Relaxed surfaces of Pd4Pt3Ni2 (Cmmm)

Miller indices refer to the conventional cell with roughly a = 3.9 Å, b = 34.0 Å, c = 3.9 Å. A slab's termination, or an adsorbate's site, needn't be the most stable one. Unless it was free, the lattice is the bulk crystal's, which may come from another functional.

A (010) slab (4 Ni, 8 Pd and 6 Pt atoms, net moment 8.2 μB), relaxed in r2SCAN:
18
Lattice="3.8807 0 0 0 3.8762 0 0 0 29.2347" pbc="T T F"
Pd 0 0 7.17
Pd 1.94 1.938 7.17
Pt 1.94 0 9.171
Pt 0 1.938 9.161
Ni 0 0 10.875
Ni 1.94 1.938 10.875
Pd 1.94 0 12.6
Pt 0 1.938 12.588
Pd 0 0 14.617
Pd 1.94 1.938 14.617
Pd 1.94 0 16.635
Pt 0 1.938 16.647
Ni 0 0 18.36
Ni 1.94 1.938 18.36
Pt 1.94 0 20.063
Pt 0 1.938 20.074
Pd 0 0 22.065
Pd 1.94 1.938 22.065

A (191) slab (20 Ni, 40 Pd and 30 Pt atoms, net moment 44.9 μB), relaxed in r2SCAN:
90
Lattice="5.485 0 0 1.3856 20.9777 0 0 0 23.3948" pbc="T T F"
Pd 1.385 1.171 7.202
Pd 4.129 1.166 7.204
Pd 4.135 10.435 7.182
Pt 1.4 19.719 7.206
Pt 4.14 19.737 7.207
Pd 2.759 3.634 7.296
Pd 5.503 3.635 7.294
Ni 2.77 8.227 7.296
Ni 5.496 8.228 7.295
Pt 1.392 10.438 7.255
Pd 2.763 12.895 7.258
Pd 5.511 12.895 7.258
Pt 4.138 15.329 7.344
Pd 1.396 15.359 7.294
Ni 2.809 17.532 7.266
Ni 5.47 17.532 7.265
Pt 4.132 6.05 7.371
Pt 1.39 6.077 7.389
Pt 4.134 8.841 9.39
Ni 2.749 15.905 9.422
Ni 5.527 15.904 9.422
Pt 1.396 18.142 9.403
Pt 4.138 18.122 9.4
Pd 2.756 2.003 9.507
Pd 5.501 2.009 9.506
Ni 2.763 6.626 9.482
Ni 5.5 6.627 9.482
Pd 1.391 8.864 9.45
Pd 2.77 11.286 9.492
Pd 5.5 11.286 9.492
Pd 2.769 20.587 9.468
Pd 5.513 20.581 9.463
Pt 1.388 4.415 9.624
Pt 4.13 4.4 9.616
Pt 1.394 13.704 9.556
Pd 4.136 13.688 9.564
Pt 4.138 16.487 11.537
Pt 1.389 7.223 11.601
Pd 4.131 7.237 11.594
Pt 1.395 16.513 11.556
Pd 2.753 0.407 11.722
Pd 5.5 0.406 11.721
Ni 2.768 5.043 11.725
Ni 5.491 5.044 11.724
Pd 2.762 9.68 11.697
Pd 5.504 9.68 11.697
Ni 2.755 14.318 11.67
Ni 5.518 14.317 11.671
Pd 2.77 18.954 11.673
Pd 5.509 18.954 11.674
Pt 4.128 2.848 11.838
Pd 1.392 12.124 11.8
Pt 4.135 12.138 11.794
Pt 1.385 2.874 11.858
Pd 1.387 5.673 13.831
Pt 4.129 5.657 13.839
Pt 4.136 14.946 13.771
Pt 1.394 14.961 13.779
Pd 2.753 8.075 13.903
Pd 5.509 8.075 13.903
Pd 4.132 10.497 13.945
Ni 2.76 12.735 13.913
Ni 5.508 12.734 13.913
Pd 2.768 17.358 13.887
Pd 5.507 17.352 13.889
Pd 1.396 19.758 13.931
Pd 4.14 19.752 13.927
Pt 1.385 1.239 13.995
Pt 4.127 1.219 13.992
Ni 2.774 3.456 13.973
Ni 5.482 3.457 13.973
Pt 1.39 10.52 14.005
Pt 1.391 13.311 16.024
Pt 4.134 13.284 16.006
Ni 2.715 1.829 16.129
Ni 5.538 1.829 16.13
Pt 1.385 4.032 16.051
Pd 4.128 4.002 16.101
Pd 2.76 6.466 16.137
Pd 5.498 6.466 16.137
Pt 4.131 8.923 16.139
Ni 2.753 11.134 16.099
Ni 5.512 11.133 16.1
Pd 2.765 15.727 16.099
Pd 5.505 15.726 16.101
Pd 1.388 8.926 16.213
Pd 1.394 18.195 16.191
Pd 4.139 18.19 16.193
Pt 2.769 20.602 16.187
Pt 5.509 20.62 16.189

A (151) slab (20 Ni, 40 Pd and 30 Pt atoms, net moment 45.4 μB), relaxed in r2SCAN:
90
Lattice="5.485 0 0 1.3792 18.2966 0 0 0 26.7348" pbc="T T F"
Ni 2.77 8.435 7.406
Ni 5.477 8.435 7.405
Pd 1.381 6.334 7.721
Pt 5.498 16.848 7.707
Pt 2.756 16.855 7.698
Pt 4.123 6.348 7.778
Pd 1.386 14.492 8.062
Pd 4.124 14.49 8.062
Pd 2.75 3.993 8.257
Pd 5.496 3.992 8.257
Pd 5.499 12.149 8.519
Pd 2.752 12.151 8.523
Pd 4.121 1.611 8.71
Pt 1.378 1.635 8.787
Pt 1.382 9.824 8.968
Pt 4.124 9.837 8.986
Ni 1.391 17.893 9.53
Ni 4.122 17.892 9.531
Ni 2.735 7.558 9.633
Ni 5.511 7.559 9.632
Pt 2.755 15.765 10.182
Pt 5.498 15.767 10.175
Pt 1.38 5.397 10.291
Pd 4.122 5.388 10.299
Pd 1.383 13.399 10.618
Pd 4.126 13.397 10.617
Pd 2.755 3.01 10.787
Pd 5.487 3.01 10.788
Pd 2.753 11.047 11.08
Pd 5.496 11.049 11.077
Pd 1.377 0.68 11.389
Pt 4.119 0.671 11.374
Pt 4.122 8.638 11.528
Pt 1.381 8.658 11.536
Ni 1.385 16.887 12.053
Ni 4.125 16.887 12.052
Ni 2.747 6.539 12.156
Ni 5.497 6.539 12.156
Pt 2.755 14.771 12.668
Pt 5.498 14.773 12.663
Pd 1.379 4.415 12.799
Pt 4.122 4.419 12.797
Pd 1.384 12.387 13.15
Pd 4.124 12.388 13.149
Pd 2.749 2.055 13.367
Pd 5.491 2.055 13.367
Pd 2.753 10.019 13.586
Pd 5.493 10.02 13.585
Pt 2.755 17.989 13.938
Pd 5.498 17.992 13.936
Pt 1.379 7.635 14.072
Pt 4.122 7.636 14.066
Ni 1.38 15.868 14.579
Ni 4.13 15.869 14.579
Ni 2.752 5.521 14.682
Ni 5.492 5.521 14.682
Pt 5.496 13.749 15.198
Pt 2.755 13.77 15.207
Pd 4.121 3.43 15.346
Pt 1.378 3.44 15.361
Pd 1.381 11.359 15.657
Pd 4.124 11.361 15.655
Pd 2.743 1.101 15.947
Pd 5.496 1.101 15.947
Pd 2.751 9.011 16.118
Pd 5.494 9.008 16.116
Pd 2.755 17.019 16.435
Pt 5.497 17.01 16.444
Pt 1.379 6.641 16.56
Pt 4.122 6.642 16.553
Ni 1.366 14.848 17.102
Ni 4.142 14.849 17.102
Ni 2.755 4.515 17.204
Ni 5.486 4.515 17.204
Pt 2.753 12.57 17.748
Pt 5.495 12.584 17.766
Pt 4.119 2.476 17.948
Pd 1.377 2.5 18.025
Pd 1.379 10.258 18.215
Pd 4.125 10.256 18.212
Pd 2.747 0.118 18.478
Pd 5.487 0.118 18.478
Pd 2.753 7.917 18.672
Pd 5.491 7.916 18.673
Pt 1.379 5.559 19.027
Pt 4.121 5.553 19.037
Pt 2.754 16.06 18.957
Pd 5.496 16.073 19.014
Ni 1.4 13.972 19.329
Ni 4.107 13.972 19.329

A (001) slab (12 Ni, 24 Pd and 18 Pt atoms, net moment 26.2 μB), relaxed in r2SCAN with the first 18 atoms held:
54
Lattice="3.8807 0 0 -1.9404 16.9634 0 0 0 23.9705" pbc="T T F"
Pd 0 0 11.016
Pd 1.94 2.016 11.016
Ni 0 3.738 11.016
Pt 1.94 5.447 11.016
Pd 0 7.477 11.016
Pd 1.94 9.486 11.016
Pt 0 11.516 11.016
Ni 1.94 13.226 11.016
Pd 0 14.947 11.016
Pd 1.94 0 12.954
Pt 0 2.028 12.954
Ni 1.94 3.738 12.954
Pt 0 5.457 12.954
Pd 1.94 7.477 12.954
Pd 0 9.486 12.954
Pt 1.94 11.506 12.954
Ni 0 13.226 12.954
Pt 1.94 14.936 12.954
Pd 0 0 7.141
Pd 1.931 2.074 7.142
Pd -0.002 7.432 7.107
Pd 1.942 9.531 7.107
Pd 0.01 14.89 7.142
Pt 1.947 5.437 7.216
Pt -0.007 11.526 7.216
Ni 0.001 3.791 7.268
Ni 1.939 13.172 7.268
Pd 1.94 0 9.045
Pd 1.941 7.506 9.049
Pd -0.001 9.457 9.049
Pt -0.014 2.006 9.066
Ni 1.934 3.725 9.105
Pt 0.009 5.49 9.106
Pt 1.931 11.473 9.106
Ni 0.006 13.239 9.105
Pt 1.954 14.958 9.066
Pd 0 0 14.931
Pd 1.953 1.979 14.877
Ni 0.001 3.728 14.865
Pt 1.928 5.452 14.885
Pd -0.002 7.496 14.918
Pd 1.942 9.467 14.918
Pt 0.012 11.511 14.885
Ni 1.94 13.235 14.865
Pd -0.013 14.985 14.877
Pt 0.007 2.077 16.778
Ni 1.937 3.748 16.783
Pt -0.008 5.436 16.764
Pt 1.948 11.527 16.764
Ni 0.003 13.215 16.783
Pt 1.933 14.887 16.778
Pd 1.94 0 16.881
Pd 1.942 7.436 16.855
Pd -0.002 9.527 16.855
